Relaxed surfaces of AgZnTe2 (I-42d)

Miller indices refer to the conventional cell with roughly a = 6.2 Å, c = 12.4 Å. A slab's termination, or an adsorbate's site, needn't be the most stable one. Unless it was free, the lattice is the bulk crystal's, which may come from another functional.

A (001) slab (12 Ag, 24 Te and 12 Zn atoms), relaxed in r2SCAN:
48
Lattice="6.2867 0 0 0 12.5735 0 0 0 32.4531" pbc="T T F"
Te 1.026 5.368 7.181
Te 5.254 7.236 7.161
Ag 3.144 6.311 8.765
Zn 5.91 8.683 9.222
Zn 0.355 3.953 9.259
Te 4.945 11.038 9.606
Te 1.326 1.603 9.658
Te 1.634 7.79 10.542
Te 4.642 4.862 10.579
Ag 3.141 0.014 11.126
Zn 6.279 12.572 11.357
Ag 3.424 9.694 11.537
Ag 2.882 2.924 11.574
Zn 0.005 6.338 12.053
Te 4.768 1.435 13.083
Te 1.504 11.119 13.065
Te 1.637 4.746 13.328
Te 4.675 7.936 13.335
Zn 3.133 12.558 14.604
Ag 6.251 3.099 14.72
Zn 3.163 6.334 14.772
Ag 0.054 9.521 14.825
Te 1.681 1.54 16.158
Te 4.66 4.715 16.227
Te 4.527 11.002 16.227
Te 1.681 7.89 16.295
Ag 0.054 12.482 17.628
Zn 3.163 3.096 17.682
Ag 6.251 6.331 17.733
Zn 3.133 9.446 17.849
Te 4.675 1.494 19.118
Te 1.637 4.685 19.126
Te 4.768 7.995 19.37
Te 1.504 10.885 19.388
Zn 0.005 3.092 20.4
Ag 2.882 6.507 20.879
Ag 3.424 12.31 20.916
Zn 6.279 9.431 21.096
Ag 3.141 9.416 21.327
Te 1.634 1.64 21.911
Te 4.642 4.568 21.874
Te 1.326 7.828 22.795
Te 4.945 10.965 22.847
Zn 5.91 0.747 23.231
Zn 0.355 5.477 23.195
Ag 3.144 3.119 23.688
Te 5.254 2.194 25.292
Te 1.026 4.062 25.273
